Relaxed surfaces of Ti7C8V2SnPb (P3m1)

Miller indices refer to the conventional cell with roughly a = 3.1 Å, c = 27.6 Å. A slab's termination, or an adsorbate's site, needn't be the most stable one. Unless it was free, the lattice is the bulk crystal's, which may come from another functional.

A (0001) slab (8 C, 1 Pb, 1 Sn, 7 Ti and 2 V atoms), relaxed in r2SCAN with the first 13 atoms held:
19
Lattice="3.0698 0 0 -1.5349 2.6585 0 0 0 38.9646" pbc="T T F"
V 0 0 12.162
C 0 1.772 13.298
Ti 1.535 0.886 14.543
C 0 0 15.796
Ti 0 1.772 17.036
C 1.535 0.886 18.292
Ti 0 0 19.537
C 0 1.772 20.788
Ti 1.535 0.886 22.038
C 0 0 23.285
Ti 0 1.772 24.535
C 1.535 0.886 25.782
V 0 0 26.924
Pb 0 0 7.258
Ti 0 1.772 9.883
C 1.535 0.886 10.942
C 0 1.772 28.141
Ti 1.535 0.886 29.207
Sn 0 0 31.73

A (01-13) slab (40 C, 5 Pb, 5 Sn, 35 Ti and 10 V atoms), relaxed in r2SCAN with the first 33 atoms held:
95
Lattice="3.0698 0 0 -1.5349 28.6146 0 0 0 27.0066" pbc="T T F"
C 0 5.076 11.45
Ti 0 11.263 11.5
C 1.535 20.845 11.488
Ti 1.535 27.196 11.49
Sn 1.535 13.817 11.682
C 1.535 0.034 11.991
Ti 1.535 6.524 11.953
V 0 22.268 11.997
Ti 0 1.477 12.495
C 0 7.969 12.456
C 1.535 23.606 12.532
C 1.535 2.926 12.997
V 1.535 9.313 12.989
Ti 0 25.049 13.036
Pb 0 17.647 13.338
Ti 0 4.373 13.5
C 0 10.728 13.501
Ti 1.535 20.327 13.483
C 1.535 26.499 13.537
C 1.535 5.817 14.003
C 0 21.586 14.041
Ti 0 27.937 14.043
Ti 1.535 12.004 14.053
Sn 0 14.558 14.235
C 0 0.775 14.544
Ti 0 7.265 14.506
V 1.535 23.009 14.55
Ti 1.535 2.218 15.048
C 1.535 8.71 15.009
C 0 24.347 15.085
V 0 10.054 15.542
C 0 3.667 15.55
Ti 1.535 25.79 15.589
Pb 0 16.13 7.506
Ti 0 0.203 7.567
C 0 6.887 7.583
C 1.535 22.235 7.677
C 1.535 1.446 7.843
Ti 0 23.558 8.039
V 1.535 7.868 8.112
Ti 1.535 18.809 8.403
Ti 0 2.96 8.532
C 0 9.4 8.453
C 1.535 25.045 8.451
Sn 0 13.112 8.767
C 1.535 4.294 8.893
Ti 1.535 10.574 8.933
C 0 19.973 8.93
Ti 0 26.367 9.017
C 1.535 27.921 9.343
Ti 0 5.778 9.372
V 1.535 21.554 9.356
C 1.535 7.242 9.942
Ti 1.535 0.748 10.014
C 0 22.858 9.99
C 0 2.187 10.442
V 0 8.606 10.527
Pb 1.535 16.772 10.498
Ti 1.535 24.288 10.529
Ti 0 19.592 10.922
Ti 1.535 3.654 10.992
C 1.535 10.011 10.962
C 0 25.768 10.967
Ti 1.535 5.092 16.026
C 1.535 11.478 16.035
Ti 0 21.035 16.048
C 0 27.236 16.101
Pb 1.535 18.431 16.288
Ti 0 0.1 16.544
C 0 6.552 16.544
Ti 0 12.823 16.576
C 1.535 22.283 16.572
Ti 1.535 8.007 16.974
V 0 23.677 16.999
C 1.535 1.516 17.103
Sn 1.535 15.382 17.098
C 0 9.428 17.521
C 1.535 25.057 17.62
Ti 0 2.968 17.67
V 1.535 10.824 17.887
Ti 0 26.601 18.047
C 1.535 4.497 18.118
Ti 0 5.835 18.475
Ti 1.535 21.674 18.601
C 1.535 27.892 18.639
C 0 12.071 18.651
Ti 1.535 0.767 19.069
C 1.535 7.387 19.139
Ti 1.535 13.334 19.108
C 0 23.023 19.135
Pb 0 19.091 19.193
V 1.535 24.257 19.302
Ti 0 8.663 19.382
C 0 1.983 19.522
Sn 0 15.806 19.974

A (01-13) slab (40 C, 5 Pb, 5 Sn, 35 Ti and 10 V atoms), relaxed in r2SCAN with the first 34 atoms held:
95
Lattice="3.0698 0 0 -1.5349 28.6146 0 0 0 27.1946" pbc="T T F"
Ti 0 18.104 11.434
Ti 1.535 2.15 11.45
C 1.535 8.506 11.451
C 0 24.276 11.488
C 0 3.594 11.954
Ti 0 9.781 12.004
C 1.535 19.363 11.991
Ti 1.535 25.714 11.993
Sn 1.535 12.335 12.185
Ti 1.535 5.042 12.456
V 0 20.786 12.501
C 0 27.167 12.494
C 0 6.487 12.96
C 1.535 22.124 13.035
Ti -1.535 28.61 12.998
C 1.535 1.444 13.501
V 1.535 7.831 13.492
Ti 0 23.567 13.539
Pb 0 16.165 13.842
Ti 0 2.891 14.003
C 0 9.246 14.004
Ti 1.535 18.845 13.987
C 1.535 25.017 14.041
C 1.535 4.335 14.507
C 0 20.104 14.544
Ti 0 26.455 14.546
Ti 1.535 10.522 14.557
Sn 0 13.076 14.738
Ti 0 5.783 15.009
C 1.535 27.908 15.047
V 1.535 21.527 15.054
C 1.535 7.228 15.513
Ti 1.535 0.736 15.552
C 0 22.865 15.588
C 0 25.962 7.498
Ti 1.535 3.841 7.552
V 0 19.43 7.734
C 0 5.108 7.918
C 1.535 20.627 7.932
Pb 0 14.64 7.99
Ti 1.535 27.183 7.971
C 1.535 0.038 8.384
Ti 0 22.141 8.598
V 1.535 6.413 8.654
C 0 7.797 8.907
Ti 1.535 17.354 8.851
C 1.535 23.48 8.939
Ti 0 1.358 8.972
C 1.535 2.89 9.322
Sn 0 11.581 9.269
Ti 1.535 9.06 9.419
Ti 0 24.992 9.377
C 0 18.627 9.481
C 1.535 26.436 9.938
Ti 0 4.3 10.002
V 1.535 20.042 10.043
C 1.535 5.765 10.447
C 0 21.408 10.522
Ti 0 27.847 10.493
C 0 0.717 10.924
V 0 7.139 11.03
Pb 1.535 15.32 10.979
Ti 1.535 22.856 11.021
V 0 8.559 15.987
Ti 1.535 24.274 16.038
C 0 2.168 16.078
Ti 1.535 3.662 16.504
C 1.535 9.997 16.523
Ti 0 19.575 16.546
C 0 25.743 16.591
Pb 1.535 16.978 16.79
Ti 1.535 27.177 17.017
C 0 5.064 17.056
Ti 0 11.349 17.058
C 1.535 20.808 17.1
Ti 1.535 6.505 17.617
Sn 1.535 13.917 17.567
C 1.535 0.008 17.696
V 0 22.241 17.692
Ti 0 1.548 18.023
C 0 8.022 18.03
C 1.535 23.607 18.111
V 1.535 9.307 18.33
Ti 0 24.963 18.497
C 1.535 2.864 18.621
Ti 0 4.346 19.028
C 0 10.645 19.094
Ti 1.535 20.292 19.138
C 1.535 26.456 19.185
C 1.535 5.573 19.493
C 0 21.432 19.451
Ti 0 27.709 19.468
Ti 1.535 11.864 19.592
Pb 0 17.582 19.728
Sn 0 14.348 20.401

A (01-12) slab (32 C, 4 Pb, 4 Sn, 28 Ti and 8 V atoms), relaxed in r2SCAN with the first 27 atoms held:
76
Lattice="3.0698 0 0 0 27.9903 0 0 0 25.1254" pbc="T T F"
C 1.535 19.374 10.63
Ti 0 2.787 11.131
V 1.535 7.753 11.073
Ti 1.535 25.698 11.212
V 0 20.745 11.267
C 0 9.116 11.712
C 1.535 4.179 11.765
C 0 27.099 11.843
C 1.535 22.029 11.922
Pb 0 16.02 12.182
Ti 0 5.575 12.397
Ti 1.535 10.336 12.379
Ti 1.535 0.5 12.477
Ti 1.535 18.676 12.57
Ti 0 23.419 12.555
Sn 0 12.863 12.792
C 1.535 6.968 13.03
C 0 1.897 13.109
C 0 19.879 13.24
C 1.535 24.818 13.187
Ti 1.535 3.293 13.742
V 0 8.258 13.683
Ti 0 26.203 13.822
V 1.535 21.25 13.877
C 1.535 9.621 14.322
C 0 4.684 14.375
C 1.535 27.604 14.453
Sn 0 11.699 7.325
Ti 1.535 17.904 7.487
C 0 1.146 8.019
C 1.535 6.3 8.018
C 0 19.055 7.993
C 1.535 24.053 8.113
Ti 1.535 2.315 8.605
V 0 7.191 8.647
Ti 0 25.237 8.678
V 1.535 20.287 8.913
Pb 1.535 15.446 9.035
C 0 3.675 9.158
C 1.535 8.665 9.167
C 1.535 26.599 9.243
C 0 21.511 9.332
Ti 0 9.818 9.702
Ti 1.535 5.026 9.77
Ti 0 27.986 9.841
Ti 1.535 22.966 9.926
Sn 1.535 12.381 9.978
Ti 0 18.105 9.95
C 0 6.447 10.44
C 1.535 1.393 10.502
C 0 24.319 10.573
C 0 22.543 14.509
Ti 1.535 6.105 14.924
Ti 0 1.031 15.012
Ti 0 10.885 14.999
Ti 1.535 23.945 15.082
Pb 1.535 16.488 15.195
Ti 0 19.199 15.273
C 0 7.438 15.578
C 1.535 2.429 15.792
Sn 1.535 13.363 15.88
C 1.535 20.423 15.867
C 0 25.325 15.863
V 1.535 8.744 16.09
Ti 0 3.869 16.265
V 0 21.754 16.261
Ti 1.535 26.735 16.33
C 1.535 5.276 17.022
C 0 9.891 17
C 0 0.151 17.096
C 1.535 22.997 17.102
Ti 0 6.579 17.389
Ti 1.535 1.399 17.514
Ti 1.535 11.064 17.513
Ti 0 24.228 17.574
Pb 0 17.62 17.934

A (01-12) slab (32 C, 4 Pb, 4 Sn, 28 Ti and 8 V atoms), relaxed in r2SCAN with the first 30 atoms held:
76
Lattice="3.0698 0 0 0 27.9903 0 0 0 25.2973" pbc="T T F"
Ti 1.535 3.293 10.671
V 1.535 21.25 10.807
Ti 0 26.203 10.751
C 0 4.684 11.305
C 1.535 9.621 11.252
C 1.535 27.604 11.383
C 0 22.534 11.461
Pb 1.535 16.525 11.721
Ti 1.535 6.08 11.937
Ti 0 10.841 11.919
Ti 0 1.005 12.016
Ti 0 19.181 12.11
Ti 1.535 23.924 12.095
Sn 1.535 13.368 12.332
C 1.535 2.402 12.649
C 0 7.473 12.57
C 0 25.323 12.727
C 1.535 20.384 12.78
V 1.535 8.763 13.223
Ti 0 3.798 13.281
V 0 21.755 13.417
Ti 1.535 26.708 13.362
C 1.535 5.19 13.915
C 0 10.126 13.862
C 0 0.119 13.993
C 1.535 23.039 14.072
Pb 0 17.03 14.331
Ti 0 6.585 14.547
Ti 1.535 11.346 14.529
Ti 1.535 1.51 14.627
C 0 6.832 7.631
C 1.535 19.606 7.828
Ti 0 2.93 8.208
V 1.535 7.79 8.225
Ti 1.535 25.815 8.288
V 0 20.685 8.392
C 1.535 4.118 8.637
C 0 9.28 8.704
Pb 0 15.927 8.681
C 0 27.073 8.703
C 1.535 22.076 8.921
Ti 0 5.637 9.309
Ti 1.535 10.4 9.308
Sn 0 12.908 9.444
Ti 1.535 18.571 9.436
Ti 1.535 0.466 9.505
Ti 0 23.352 9.559
C 0 1.874 9.935
C 1.535 6.982 9.993
C 1.535 24.844 10.039
C 0 19.82 10.162
V 0 8.294 10.718
Ti 0 24.458 14.639
Ti 1.535 19.678 14.778
C 1.535 7.949 15.168
C 0 2.919 15.275
Sn 0 13.884 15.252
C 0 20.889 15.338
C 1.535 25.774 15.354
V 0 9.281 15.636
V 1.535 22.294 15.831
Ti 1.535 4.252 15.95
Ti 0 27.161 16.049
C 1.535 10.412 16.544
C 1.535 0.593 16.613
C 0 5.826 16.592
C 0 23.196 16.751
Ti 1.535 7.047 16.968
Ti 0 11.621 17.102
Ti 0 1.964 17.163
Ti 1.535 24.815 17.256
Ti 0 20.91 17.383
Pb 1.535 18.235 17.622
C 1.535 3.171 17.715
C 0 25.928 17.783
Sn 1.535 14.078 18.082
